Computed properties of Sc2GaBi3 (P-6m2)

This crystal was derived from Sc2AlAs3 (P-6m2; itself a randomly generated crystal) by replacing As by Bi, then replacing Al by Ga.

How was it computed?
Structure relaxed by PBE in the program VASP. Relaxed separately: the machine-learned potential PET-OMat-S.

Computing times, on virtual CPUs of a shared server
Method | k-points | One run
PBE (VASP) | 11×11×4 | 2.3 min on 1 CPU
PET-OMat-S | n/a | under 1 s on 1 CPU
One run is the wall time to compute the 6-atom cell from scratch, at fixed geometry with those k-points, plus any analysis of its bands, orbitals and charges, which differs between methods.

The density of states is a broadened average over interpolated bands, and can be 20% or more from the value at the Fermi level itself.

Where are the atoms?
The crystal is hexagonal (P-6m2). Its primitive cell in JSON:
{"lattice_angstrom": [[4.6621, 0.0, 0.0], [-2.331, 4.0375, 0.0], [0.0, 0.0, 9.2035]], "species": ["Ga", "Sc", "Sc", "Bi", "Bi", "Bi"], "fractional": [[0.6667, 0.3333, 0.5], [0.6667, 0.3333, 0.8191], [0.6667, 0.3333, 0.1809], [0.3333, 0.6667, 0.6748], [0.0, 0.0, 0.0], [0.3333, 0.6667, 0.3252]]}

What does the calculation predict?
Method | Formation energy (eV/atom) | Volume per atom (Å³) | Bulk modulus (GPa) | Density of states at E_F (states/eV per atom)
PBE | −0.308 | 28.87 | n/a | 0.68
PET-OMat-S | −0.283 | 28.91 | 45 | n/a

It has no band gap in PBE, and the states at the Fermi level are mainly Sc d and Bi p.

What is known of its stability?
At 0 K, PET-OMat-S finds no imaginary vibration in a supercell of 24 atoms.